Relaxed structures: Zn0.5Cd0.5Se/Cd0.375Mg0.625S0.3125Se0.6875 on InP(001)

Each layer is strained to the substrate's lattice, and an alloy is one quasirandom cell.

Bulk Cd0.375Mg0.625S0.3125Se0.6875, strained in its (001) plane (6 Cd, 10 Mg, 5 S and 11 Se atoms), relaxed in r2SCAN+rVV10:
32
Lattice="8.3226 0 0 0 8.3226 0 0 0 11.9073" pbc="T T T"
Mg 4.161 0.06 0.623
Mg 4.156 4.102 0.643
Mg 0.013 4.162 0.705
Cd 8.32 8.313 0.679
Se 2.096 4.214 2.159
Se 6.235 4.204 2.155
Se 2.146 8.303 2.211
Se 6.174 8.297 2.214
Mg 2.099 6.239 3.713
Mg 6.235 6.233 3.722
Cd 2.039 2.119 3.751
Cd 6.286 2.108 3.764
Se 4.159 6.146 5.23
Se 0.011 6.229 5.196
S 0.009 2.108 5.273
Se 4.155 2.145 5.316
Cd 0.056 0.048 6.749
Cd 0.005 4.126 6.823
Cd 4.11 8.283 6.762
Mg 4.161 4.165 6.858
S 6.185 4.133 8.249
S 2.08 0.014 8.301
Se 6.246 0.016 8.3
S 2.139 4.139 8.252
Mg 2.142 2.084 9.639
Mg 2.089 6.229 9.564
Mg 6.235 6.161 9.622
Mg 6.15 2.147 9.711
Se 0.017 6.17 11.047
Se 0.005 2.144 11.061
S 4.132 2.091 11.122
Se 4.148 6.234 11.103

A superlattice of the two layers (21 Cd, 15 Mg, 6 S, 42 Se and 12 Zn atoms), relaxed in r2SCAN:
96
Lattice="8.3226 0 0 0 8.3226 0 0 0 35.4572" pbc="T T T"
Zn 0.025 0.053 0.734
Cd 0.026 4.124 0.745
Cd 4.131 4.18 0.857
Cd 4.134 8.315 0.851
Se 6.385 0.105 2.215
Se 1.932 8.322 2.305
Se 6.271 4.074 2.359
Se 2.046 4.174 2.446
Zn 2.039 2.046 3.707
Zn 6.29 2.046 3.709
Zn 2.022 6.287 3.723
Cd 6.304 6.299 3.764
Se 4.161 1.962 4.982
Se 0.007 2.081 5.121
Se 4.036 6.357 5.115
Se 0.133 6.244 5.274
Zn 0.036 0.048 6.525
Zn 4.121 0.041 6.506
Zn 0.035 4.116 6.534
Cd 4.112 4.115 6.519
Se 6.239 0.008 7.782
Se 2.081 0.128 7.911
Se 6.353 4.166 7.918
Se 1.956 4.051 8.052
Zn 2.045 2.041 9.448
Cd 2.034 6.299 9.444
Cd 6.305 2.037 9.464
Cd 6.3 6.3 9.457
Se 4.052 2.067 10.833
Se 0.136 1.941 10.995
Se 4.163 6.249 10.979
Se 0.009 6.368 11.138
Cd 4.109 0.049 12.524
Cd 0.052 4.109 12.502
Cd 4.103 4.106 12.487
Zn 0.049 0.038 12.56
Se 6.339 0.139 13.941
Se 6.231 4.027 14.019
Se 1.985 0.008 14.094
Se 2.089 4.155 14.172
Cd 6.235 6.268 15.397
Zn 2.069 2.061 15.481
Zn 6.257 2.059 15.461
Zn 2.077 6.263 15.465
Se 4.17 2.056 16.822
Se 8.316 2.114 16.827
Se 0.089 6.193 16.876
Se 4.063 6.267 16.903
Mg 4.151 4.142 18.326
Cd 0.011 0.003 18.405
Mg 4.143 0.023 18.379
Mg 0.005 4.146 18.373
Se 2.084 4.196 19.833
Se 6.234 4.21 19.824
Se 6.179 8.28 19.92
Se 2.14 8.294 19.95
Cd 6.282 2.112 21.437
Mg 2.089 6.205 21.403
Mg 6.23 6.216 21.414
Cd 2.039 2.126 21.454
Se 4.153 6.149 22.901
Se 0.005 6.223 22.877
S 8.321 2.104 22.957
Se 4.162 2.154 22.999
Cd 0.053 0.041 24.433
Cd 4.111 8.286 24.433
Cd 0.001 4.126 24.5
Mg 4.158 4.179 24.518
S 2.148 4.146 25.906
S 6.173 4.144 25.901
S 2.087 0.016 25.976
Se 6.239 0.016 25.978
Mg 2.107 6.223 27.22
Mg 2.166 2.102 27.287
Mg 6.216 6.153 27.282
Mg 6.157 2.169 27.35
Se 0.016 2.162 28.678
Se 0.016 6.143 28.658
S 4.147 2.114 28.767
Se 4.146 6.216 28.762
Mg 4.166 0.066 30.133
Mg 4.151 4.102 30.228
Mg 0.01 4.162 30.244
Cd 8.317 8.305 30.157
Se 2.071 4.209 31.722
Se 6.253 4.197 31.712
Se 2.14 8.275 31.677
Se 6.184 8.284 31.693
Cd 2.001 2.058 33.241
Mg 2.073 6.265 33.237
Mg 6.256 6.255 33.234
Cd 6.331 2.064 33.277
Se 4.15 2.092 34.742
Se 4.164 6.242 34.682
S 0.024 1.965 34.831
Se 0.004 6.358 34.752
